Relaxed structures: amorphous Si38In19Te43

A learned potential made each cell by melting and quenching, and DFT then relaxed it at 0 K.

A cell of the glass, with its volume free (In18Si37Te42), relaxed in r2SCAN+rVV10:
97
Lattice="14.4195 0 0 0 14.4195 0 0 0 14.4195" pbc="T T T"
Si 3.473 3.454 0.52
Si 4.007 5.93 0.516
Te 13.197 6.382 0.668
Te 3.997 10.989 0.847
Si 3.73 13.487 0.797
In 7.226 10.4 0.919
Si 6.309 5.595 1.02
Te 14.153 11.805 1.06
Si 1.378 13.963 1.073
Si 0.395 4.657 1.598
Te 10.835 1.38 1.783
Si 6.72 1.776 1.895
Te 7.728 7.497 1.951
Si 4.823 0.452 2.404
Si 3.337 2.241 2.527
In 1.771 9.354 2.488
Si 6.449 3.973 2.798
Te 4.025 7.372 2.842
In 13.09 9.413 2.874
Si 8.654 1.022 3.082
Te 1.06 1.172 3.23
Te 8.669 12.912 3.234
Si 13.933 3.464 3.37
Te 10.359 5.234 3.371
Si 11.65 3.054 3.494
In 2.051 5.563 3.457
Te 10.031 9.442 3.98
Te 5.328 10.262 4.194
In 2.486 11.989 4.258
Te 4.329 3.734 4.353
Si 8.186 4.341 4.414
Te 13.583 12.166 4.647
Te 4.801 14.287 4.842
In 7.407 8.392 4.87
In 10.837 12.048 4.876
Si 8.83 2.18 5.16
Te 0.05 4.849 5.435
In 13.141 7.724 5.428
In 6.778 12.269 5.386
Te 11.285 2.03 5.778
Te 1.766 8.514 5.938
Te 7.383 5.901 6.188
In 0.032 14.28 6.646
In 2.758 1.572 7.104
In 10.279 8.9 7.14
In 4.384 9.771 7.141
Si 7.941 1.326 7.187
Te 2.816 12.575 7.314
Si 7.857 13.398 7.455
Te 7.332 9.403 7.637
Te 10.225 12.504 7.607
Te 5.798 2.593 7.782
Si 1.557 7.534 8.244
Te 2.273 5.024 8.445
Te 12.025 6.296 8.38
Te 13.243 10.403 8.541
In 14.148 2.808 8.557
In 12.092 0.21 8.866
Te 9.474 1.972 9.127
Si 13.839 7.919 9.16
In 1.527 11.148 9.351
Te 6.8 13.113 9.756
Te 8.333 5.81 9.941
Te 2.957 8.762 9.941
Te 2.063 1.021 10.087
Si 5.974 2.643 10.32
Te 9.733 9.863 10.292
Si 7.603 0.969 10.619
Si 11.95 10.987 10.79
Si 2.846 4.619 10.91
Si 12.01 5.94 10.941
Si 3.787 2.499 11.121
Si 6.667 4.668 11.43
Si 13.428 7.677 11.473
Te 11.668 13.322 11.531
Te 13.175 3.739 11.573
Te 4.615 6.155 11.846
Si 9.904 6.229 11.859
Te 1.304 12.371 11.898
In 4.194 10.974 12.123
Si 1.003 4.674 12.385
Si 9.412 8.454 12.415
Si 12.786 9.667 12.501
In 8.534 11.837 12.595
Te 6.955 8.758 12.656
Te 8.657 0.863 12.896
Te 4.85 13.933 12.983
Si 0.366 6.803 13.116
Si 4.573 2.08 13.337
Si 0.377 10.54 13.366
Si 7.434 4.479 13.679
Te 0.278 1.088 13.753
Te 9.929 4.634 13.767
Te 2.056 8.552 13.829
Si 6.833 2.264 14
Te 10.92 9.484 14.237
Si 1.264 3.347 14.282

A cell of the glass, with its volume free (In20Si39Te44), relaxed in r2SCAN+rVV10:
103
Lattice="14.6317 0 0 0 14.6317 0 0 0 14.6317" pbc="T T T"
In 2.079 2.735 0.042
Te 12.903 11.616 0.048
Te 4.006 12.041 0.095
Si 5.946 13.852 0.149
In 14.554 13.934 0.626
Si 6.107 6.835 0.673
Te 0.073 4.492 0.896
Te 0.844 9.031 0.924
Te 12.599 1.311 1.257
Te 11.128 5.802 1.296
Si 4.758 9.917 1.284
Te 7.969 2.413 1.373
Si 9.717 7.894 1.477
Si 10.902 14.126 1.641
Te 3.734 0.971 1.795
Te 3.883 6.182 1.852
Si 3.016 8.554 2.077
Si 8.126 11.431 2.141
In 2.132 13.125 2.069
Si 7.532 7.676 2.293
Si 7.115 13.531 2.267
Si 8.913 0.387 2.5
Si 6.606 9.773 2.75
In 9.236 4.407 2.863
Te 11.225 9.142 3.058
In 13.98 6.771 3.286
Si 11.476 12.8 3.559
Si 9.831 11.153 3.704
Te 13.763 11.683 3.814
Te 0.433 1.291 4.1
Si 4.343 0.936 4.239
Si 2.895 11.728 4.184
Te 7.583 6.178 4.271
Si 6.039 13.913 4.361
Te 2.364 9.237 4.47
Si 9.371 0.816 4.779
Te 5.203 3.242 4.759
Te 10.409 3.092 5.125
Si 6.492 10.225 5.059
Si 4.999 12.022 5.208
Te 1.485 5.143 5.288
Si 11.283 14.234 5.371
Si 2.398 0.434 5.504
Si 13.472 0.271 5.759
Si 8.687 10.835 5.752
Te 11.781 6.041 5.933
In 13.152 8.922 5.895
Si 7.597 14.579 6.034
Si 14.301 12.738 6.099
Si 2.047 12.798 6.093
Te 5.524 8.342 6.501
In 13.842 4.477 6.839
Te 9.929 8.923 6.816
Si 8.635 12.728 7.129
Si 4.808 2.688 7.18
In 9.354 4.71 7.336
Si 4.035 12.279 7.352
Si 10.92 13.318 7.519
Te 2.496 1.747 7.665
Si 6.356 0.969 7.763
In 7.839 7.057 7.799
Te 13.442 1.611 7.914
In 2.335 5.875 7.869
Si 4.028 9.97 8.013
Te 12.904 11.704 7.977
Te 1.555 8.839 8.261
Te 4.947 4.843 8.596
Si 5.329 13.721 8.803
Si 11.459 0.351 9.159
Te 7.721 2.545 9.25
Te 7.33 12.162 9.207
Te 0.196 4.837 9.463
Te 11.112 4.275 9.603
In 13.675 7.55 9.63
In 10.841 8.341 9.633
In 1.287 13.452 9.661
Si 10.068 2.031 10.12
Te 4.704 9.802 10.432
Te 8.199 7.477 10.571
Si 2.283 9.018 10.732
Te 10.705 10.985 10.821
In 2.827 2.539 10.857
Te 4.22 14.19 10.996
Te 12.832 14.268 11.151
In 5.583 6.196 11.697
Te 2.419 6.714 11.781
Te 1.097 10.974 11.773
Si 10.25 13.794 12.049
In 13.02 10.227 12.172
In 10.053 5.606 12.427
Te 12.865 7.385 12.526
Te 9.816 1.828 12.626
In 13.073 2.538 12.744
In 6.351 1.343 12.772
Te 1.198 0.6 13.06
Te 7.403 12.474 13.06
Te 4.265 3.686 13.284
Te 5.652 8.825 13.824
In 0.629 6.756 13.947
Te 9.75 9.024 13.85
Te 7.413 5.161 14.054
Si 10.744 12.893 14.269
Si 9.027 11.337 14.614

A cell of the glass, with its volume free (In18Si37Te42), relaxed in r2SCAN+rVV10:
97
Lattice="14.3343 0 0 0 14.3343 0 0 0 14.3343" pbc="T T T"
Si 10.475 1.266 0.007
In 7.538 6.331 0.345
Te 13.624 7.856 0.763
Si 9.906 13.508 0.843
Si 12.425 2.359 0.926
Te 7.323 13.726 0.864
In 4.398 4.379 1.096
Si 1.113 9.544 1.066
Te 10.068 7.167 1.172
Te 3.465 13.703 1.179
Si 8.985 2.62 1.306
Te 3.148 8.206 1.964
Te 14.026 0.905 2.243
Si 10.937 3.429 2.449
Te 0.216 11.315 2.603
Te 6.231 10.408 2.79
Te 11.01 10.505 2.766
Si 2.625 12.014 2.869
Te 6.213 6.28 2.995
Si 10.638 12.96 2.969
Si 10.219 5.545 3.084
Te 0.123 4.811 3.187
Si 6.824 12.834 3.232
Si 7.767 2.498 3.34
Te 5.251 2.22 3.576
Si 3.795 10.092 3.553
Si 12.215 0.178 3.818
Si 8.1 4.807 3.935
In 14.057 7.851 3.978
In 8.66 8.607 4.33
Si 8.844 13.282 4.404
Si 5.219 14.137 4.42
Si 11.01 2.116 4.5
In 2.517 6.357 4.517
Te 2.829 13.482 4.904
Si 8.854 1.234 4.984
Te 11.284 6.8 4.953
Te 13.417 12.971 5.452
Si 13.979 4.361 5.589
In 12.076 10.024 5.675
Te 3.338 9.583 5.954
Si 11.901 3.454 6.254
Si 8.092 5.099 6.301
In 6.319 10.52 6.267
Te 0.897 2.259 6.362
Te 9.3 11.822 6.456
In 4.405 6.673 6.781
Te 5.843 13.906 6.87
Si 7.646 1.335 7.009
Te 0.312 6.377 7.016
Te 7.327 7.339 7.115
Te 4.264 3.289 7.366
Si 10.199 4.633 7.387
Si 6.784 3.509 7.47
Si 13.084 1.887 7.613
Si 12.755 13.914 7.699
Si 10.515 13.348 8.148
Te 14.082 10.278 8.154
Si 9.098 0.804 8.764
Te 10.937 6.645 8.751
Te 2.247 13.727 8.751
Si 0.004 12.666 8.939
Si 9.742 3.05 9.094
Te 6.372 10.46 9.222
In 0.838 4.814 9.324
Si 3.38 4.261 9.592
In 3.691 11.308 9.633
Te 4.22 6.651 9.831
In 1.978 8.987 9.916
Te 10.501 11.541 9.938
Te 7.44 3.846 9.955
Te 13.521 2.464 10.11
In 9.013 6.209 10.79
Si 11.111 2.914 10.965
Te 8.068 0.316 11.087
Te 0.24 6.862 11.175
Si 13.751 12.793 11.223
Te 4.009 2.95 11.624
In 7.838 11.421 11.613
Si 11.487 13.084 11.741
Te 4.556 13.086 11.847
Si 10.419 0.877 12.011
Te 14.163 10.405 11.96
Te 7.313 7.875 12.292
In 11.786 7.869 12.305
Te 3.65 9.073 12.574
Te 10.732 4.739 12.664
In 4.454 5.95 12.768
Te 0.605 14.3 12.84
Si 2.577 12.798 13.334
Si 1.864 10.554 13.453
Te 13.929 3.606 13.662
Te 10.961 11.671 13.802
In 1.481 6.101 13.906
In 5.929 10.987 13.886
Te 7.195 3.578 14.079
In 2.337 2.37 14.227

A cell of the glass, with its volume free (In20Si39Te44), relaxed in r2SCAN+rVV10:
103
Lattice="14.6561 0 0 0 14.6561 0 0 0 14.6561" pbc="T T T"
Te 2.364 7.634 0.156
Si 5.683 5.547 0.386
Si 4.294 11.003 0.502
Te 3.735 0.276 0.692
Si 5.954 9.389 0.875
Te 11.802 14.588 0.885
In 14.534 13.653 1.233
Te 8.031 2.341 1.332
Si 4.616 7.473 1.315
Si 9.42 8.849 1.381
Si 9.533 6.503 1.715
In 2.574 4.658 1.859
Te 13.586 6.486 1.887
Te 0.486 10.946 1.868
Si 6.491 4.182 2.107
Te 11.467 10.165 2.125
Si 2.912 11.409 2.35
Si 7.523 9.413 2.605
Te 11.864 2.076 2.695
Si 3.223 13.701 2.848
In 0.005 3.345 3.005
Te 8.929 13.231 3.024
Si 11.383 6.451 3.101
Si 7.86 5.707 3.221
In 6.83 0.791 3.417
Te 1.064 0.246 3.494
Te 4.7 3.097 3.49
In 1.009 8.351 3.52
Si 4.535 7.875 3.632
Si 7.872 11.212 4.026
Si 6.824 7.67 4.051
Si 11.33 8.631 4.088
Si 3.906 10.161 4.119
Si 4.991 13.819 4.423
Te 3.028 6.251 4.774
In 10.752 0.34 4.908
Te 11.433 4.651 4.891
Si 5.7 11.577 4.876
Si 8.834 4.64 5.09
Te 8.293 2.207 5.59
Te 13.297 8.74 5.59
Te 9.546 9.865 5.675
Te 2.128 10.293 5.918
In 1.532 3.541 6.082
Si 7.72 8.052 6.178
Te 12.612 12.672 6.248
Te 4.103 0.026 6.579
In 0.998 14.193 6.633
Si 8.272 5.905 6.99
In 2.702 7.753 7.154
Te 4.643 3.645 7.376
Te 5.567 11.415 7.39
In 12.602 6.7 7.472
Te 8.741 13.277 7.493
Te 11.505 1.779 7.833
Si 6.552 9.103 7.91
Si 11.167 13.917 7.943
Te 0.661 5.868 7.988
In 6.533 1.199 8.132
Si 6.224 5.475 8.168
Si 4.975 7.444 8.465
Te 0.797 1.884 8.61
In 13.653 11.386 8.631
Te 10.182 5.705 8.697
Te 1.636 12.382 9.032
In 8.913 2.728 9.47
Te 12.528 8.844 9.564
Te 8.396 9.184 9.665
In 3.159 3.006 9.863
In 8.1 11.942 9.945
Te 12.031 13.123 10.221
In 13.083 1.363 10.257
Te 1.866 8.79 10.26
Te 4.771 0.575 10.794
Si 4.79 7.139 10.804
Te 5.165 11.231 10.755
Te 6.874 5.584 10.965
Si 14.311 8.016 11.174
In 3.026 5.293 11.602
Si 1.665 12.562 11.555
Te 14.52 5.537 11.672
Te 9.672 0.709 11.842
Si 3.892 13.181 11.919
Si 5.144 9.063 12.154
Si 8.717 13.091 12.205
Si 1.57 10.337 12.262
Te 10.712 7.621 12.71
In 6.931 2.093 12.923
Te 14.465 13.473 12.967
In 12.907 1.376 13.15
Te 14.059 9.443 13.231
Te 10.49 11.553 13.255
Te 10.693 3.816 13.402
Si 7.251 6.364 13.519
Si 7.004 8.731 13.545
Si 3.335 9.617 13.568
Si 9.24 9.41 13.742
Te 4.081 3.946 13.918
Si 9.482 5.917 14.11
Si 4.758 13.018 14.076
In 13.194 4.938 14.171
Te 7.189 13.674 14.151
Te 0.305 2.76 14.629

A cell of the glass, with its volume free (In18Si37Te42), relaxed in r2SCAN+rVV10:
97
Lattice="14.4087 0 0 0 14.4087 0 0 0 14.4087" pbc="T T T"
Te 0.31 13.441 0.079
Te 7.192 9.684 0.152
Te 9.071 3.922 0.67
Si 11.403 7.149 0.659
Si 7.412 7.178 0.722
Te 10.906 9.633 0.944
In 1.895 1.295 1.125
Si 4.246 4.727 1.11
Te 8.806 14.328 1.067
In 6.199 1.039 1.202
In 0.547 5.588 1.448
In 4.014 9.764 1.633
Te 0.657 9.621 1.736
Te 3.921 13.796 1.74
In 11.692 1.183 1.971
In 12.743 13.006 2.297
Si 12.832 10.397 2.452
Te 14.401 2.722 2.629
Te 3.285 6.598 2.625
Te 12.054 5.988 2.727
Te 5.465 3.244 2.759
Te 7.573 7.429 3.216
In 6.746 11.769 3.634
Te 10.587 2.635 4.246
Te 0.257 13.854 4.308
In 1.923 8.806 4.378
In 9.731 5.751 4.626
In 3.287 0.073 4.665
In 5.492 5.7 4.687
Te 12.273 9.608 4.801
Te 9.976 12.516 4.752
Te 3.706 11.348 5.039
Te 6.365 0.227 5.317
In 13.443 2.491 5.519
In 9.19 0.679 5.653
Te 13.918 5.873 5.684
Si 0.117 10.061 5.922
Te 2.947 3.006 6.096
Si 0.109 12.378 6.339
Te 7.036 10.046 6.378
Te 7.516 4.076 6.607
Te 3.643 7.481 6.714
Si 9.139 11.45 6.886
In 1.811 5.327 7.24
Si 4.975 11.42 7.203
Te 10.258 7.571 7.292
Te 12.581 13.579 7.476
Si 12.77 7.118 7.556
Si 5.991 13.519 7.568
Te 2.072 13.326 7.742
In 5.199 3.012 7.83
In 0.578 1.859 8.047
Si 14.046 9.036 7.984
Si 10.435 9.997 8.197
Si 8.136 13.008 8.337
Te 9.578 0.662 8.514
In 9.164 3.646 8.819
Te 12.069 3.478 8.919
Te 6.919 7.071 9.041
Si 3.434 8.254 9.084
Si 12.523 10.282 9.197
Te 5.027 0.577 9.33
Si 4.142 10.499 9.263
Si 12.684 5.836 9.499
Si 1.16 8.267 9.628
Si 13.143 12.486 9.69
Te 0.794 5.738 10.069
Si 1.022 13.018 10.057
Te 4.259 4.245 10.305
Si 4.743 6.731 10.288
Si 9.543 9.781 10.367
Te 8.044 11.972 10.75
Si 2.532 11.361 10.833
Si 8.134 8.019 11.027
Si 5.685 10.805 11.032
Te 1.052 0.878 11.247
Si 11.766 9.324 11.154
Si 8.878 4.163 11.322
Si 11.684 6.973 11.343
Te 11.613 13.557 11.436
Si 1.258 9.514 11.62
Si 9.508 6.327 11.902
In 6.491 4.084 12.323
Si 6.427 8.986 12.277
Si 4.771 7.37 12.532
Te 4.202 12.167 12.578
Si 13.427 0.323 12.717
Te 6.181 1.278 12.796
Te 13.535 10.217 12.847
Si 8.733 0.486 12.887
Si 9.681 2.664 12.958
Te 13.153 6.371 13.335
Te 2.505 8.11 13.395
Te 12.235 2.424 13.64
Te 2.714 3.469 13.895
Si 5.706 5.868 14.07
Si 9.395 6.303 14.247

A cell of the glass, with its volume free (In20Si39Te44), relaxed in r2SCAN+rVV10:
103
Lattice="14.6734 0 0 0 14.6734 0 0 0 14.6734" pbc="T T T"
Te 2.278 6.972 0.055
Te 4.008 3.764 0.22
Si 11.306 6.647 0.318
In 1.129 9.675 0.536
Si 4.605 1.311 0.634
In 12.039 10.983 0.585
Te 13.797 13.288 0.58
Te 2.694 14.284 0.627
In 7.283 5.174 0.947
Si 11.836 4.495 1.092
Te 8.739 10.249 1.215
Te 5.538 7.495 1.308
Te 0.245 2.254 1.42
Si 14.109 4.671 1.45
Te 8.592 14.671 1.894
In 8.473 2.817 2.247
In 11.066 8.531 2.171
Te 5.23 12.125 2.491
Si 7.272 8.681 2.681
Si 5.276 1.345 2.922
In 12.456 0.58 2.959
In 3.128 5.724 3.062
In 0.178 10.231 3.117
Te 10.913 3.823 3.326
Te 8.855 6.735 3.266
Te 14.401 6.164 3.384
Si 6.611 14.142 3.388
Te 0.888 12.929 3.637
Te 2.879 1.452 3.706
Te 6.313 3.344 3.995
Te 2.629 8.962 4.264
In 12.349 9.738 4.32
Te 11.085 12.378 4.251
Si 4.414 10.817 4.567
Si 6.406 9.617 4.732
Te 14.212 1.637 5.59
Si 6.979 13.684 5.678
Si 7.485 11.384 5.927
Te 10.11 1.591 6.015
Si 1.425 12.845 6.048
Si 3.447 1.278 6.118
In 8.794 7.157 6.096
In 0.333 4.649 6.187
Te 6.027 7.59 6.176
Si 9.8 11.459 6.164
Si 3.66 12.141 6.39
Si 1.39 0.407 6.749
Si 4.893 14.129 6.667
Te 3.378 3.745 6.793
In 1.126 9.144 6.773
Te 10.759 9.223 6.823
Si 8.539 0.007 7.204
Te 13.856 7.267 7.429
Te 14.354 11.592 7.402
In 12.55 14.613 8.043
In 10.801 3.269 8.176
Te 9.843 5.876 8.341
Te 6.89 10.662 8.322
Si 4.351 11.057 8.376
Te 9.903 12.835 8.351
Te 6.764 3.195 8.461
Te 13.672 3.198 8.718
Te 2.972 9.036 8.932
Si 7.242 0.76 9.027
Si 5.188 14.298 8.995
Si 4.297 3.29 9.113
Te 1.351 0.288 9.308
Si 3.666 1.159 9.759
In 13.174 8.883 9.826
Te 1.731 5.973 9.852
Si 4.521 12.42 10.289
In 0.571 10.929 10.356
Te 10.72 1.595 10.482
Si 14.404 4.635 10.686
Te 10.457 9.735 10.729
In 8.386 4.628 10.808
Si 3.724 4.699 10.898
Si 8.446 0.661 11.003
Si 6.654 11.867 11.08
Te 12.423 6.184 11.162
Te 13.106 13.231 11.211
Te 5.686 6.081 11.459
Te 6.477 9.468 11.794
Si 2.593 12.171 11.768
Si 8.529 13.098 11.776
In 3.434 8.246 12.031
Si 3.542 1.133 12.071
Si 2.876 3.32 12.632
Te 7.483 2.259 12.742
Si 0.535 3.765 12.714
In 10.875 11.92 12.706
Si 2.018 14.213 12.834
Si 14.329 14.459 13.087
In 8.912 9.126 13.153
Te 13.757 9.405 13.216
Si 5.558 0.732 13.279
Si 13.103 6.977 13.494
Te 9.21 6.343 13.563
Te 6.571 13.071 13.565
Si 13.917 2.069 13.745
Te 3.376 10.808 13.793
Te 11.443 2.738 13.958
Si 0.242 5.619 14.151
